Relaxed structures from a DFT study of the aqueous cleavage of the Si-N bond of Si(OH)3-N(CH3)2 (a cluster model of SiCN) by HF with H3O⁺; 3 further explicit waters, its parts already together

They can include metastable forms and fragments. Learned potentials proposed many of the starting structures.

The reactants' complex (2 C, 1 F, 19 H, 1 N, 7 O and 1 Si atoms, charge +1, singlet), relaxed in B3LYP-D4 in a continuum of water:
31
pbc="F F F"
C 0.847 -2.482 -0.743
N 0.541 -1.565 0.401
C 1.069 -2.108 1.693
Si -1.246 -1.092 0.504
O -1.336 0.018 1.665
O -2.065 -2.439 0.876
O -1.701 -0.675 -0.976
F 2.042 0.796 -0.071
O -1.315 3.545 -0.063
O 1.38 1.285 -2.275
O 0.341 2.072 1.581
O -1.204 1.712 -1.994
H 0.53 -2.008 -1.678
H 1.929 -2.666 -0.763
H 0.312 -3.429 -0.598
H 0.881 -1.383 2.494
H 0.567 -3.057 1.917
H 2.149 -2.276 1.587
H -0.726 0.81 1.691
H -2.029 -2.814 1.769
H -1.541 0.236 -1.359
H 1.074 -0.688 0.222
H -0.733 3.105 0.6
H 1.51 0.507 -2.843
H -2.183 3.609 0.365
H 0.389 1.458 -2.249
H 1.745 1.02 -1.124
H 1.082 1.709 1.042
H 0.733 2.392 2.408
H -1.727 1.974 -2.768
H -1.317 2.435 -1.31

The products' complex (2 C, 1 F, 19 H, 1 N, 7 O and 1 Si atoms, charge +1, singlet), relaxed in B3LYP-D4 in a continuum of water:
31
pbc="F F F"
C 0.295 -0.968 -1.663
N 0.767 -1.59 -0.4
C 1.724 -2.709 -0.576
Si -0.096 1.197 1.964
O -0.585 -0.072 2.836
O 1.258 0.834 1.138
O -1.286 1.747 1.006
F 0.26 2.327 3.055
O 1.969 2.158 -1.086
O -3.106 -0.165 0.067
O -0.632 3.109 -1.146
O -1.522 -2.022 1.225
H -0.224 -1.726 -2.261
H -0.39 -0.148 -1.414
H 1.162 -0.579 -2.214
H 2.005 -3.089 0.414
H 2.612 -2.341 -1.105
H 1.24 -3.502 -1.16
H -0.933 -0.865 2.348
H 1.19 -0.85 0.189
H -1.063 2.308 0.2
H 2.721 2.77 -1.032
H -0.06 -1.917 0.145
H 1.547 1.368 0.351
H 2.194 1.533 -1.795
H -2.552 0.577 0.397
H -3.982 -0.019 0.454
H -0.664 4.072 -1.034
H 0.324 2.887 -1.232
H -2.233 -1.483 0.788
H -1.939 -2.839 1.538

An intermediate (2 C, 1 F, 19 H, 1 N, 7 O and 1 Si atoms, charge +1, singlet), relaxed in B3LYP-D4 in a continuum of water:
31
pbc="F F F"
C -0.383 -0.886 1.855
N 0.053 0.204 0.942
C 1.377 0.728 1.371
Si -1.315 1.604 0.614
O -0.266 2.242 -0.526
O -2.332 0.378 0.098
O -1.19 1.994 2.222
F -2.49 2.809 0.316
O 0.721 -1.534 -2.192
O 2.097 -2.732 -0.348
O -1.721 -1.734 -1.504
O 1.316 0.943 -2.309
H -0.555 -0.468 2.854
H 0.404 -1.651 1.914
H -1.306 -1.336 1.48
H 1.28 1.173 2.369
H 2.103 -0.096 1.412
H 1.724 1.487 0.663
H -0.594 3.042 -0.963
H -3.219 0.679 -0.152
H -1.765 2.72 2.506
H 2.24 1.104 -2.058
H 2.139 -2.221 0.477
H -0.276 -1.605 -1.925
H 0.201 -0.23 0.025
H 1.274 -1.982 -1.465
H 3.023 -2.875 -0.602
H -2.318 -1.696 -2.267
H -1.971 -0.965 -0.93
H 0.772 1.44 -1.646
H 0.978 -0.534 -2.228
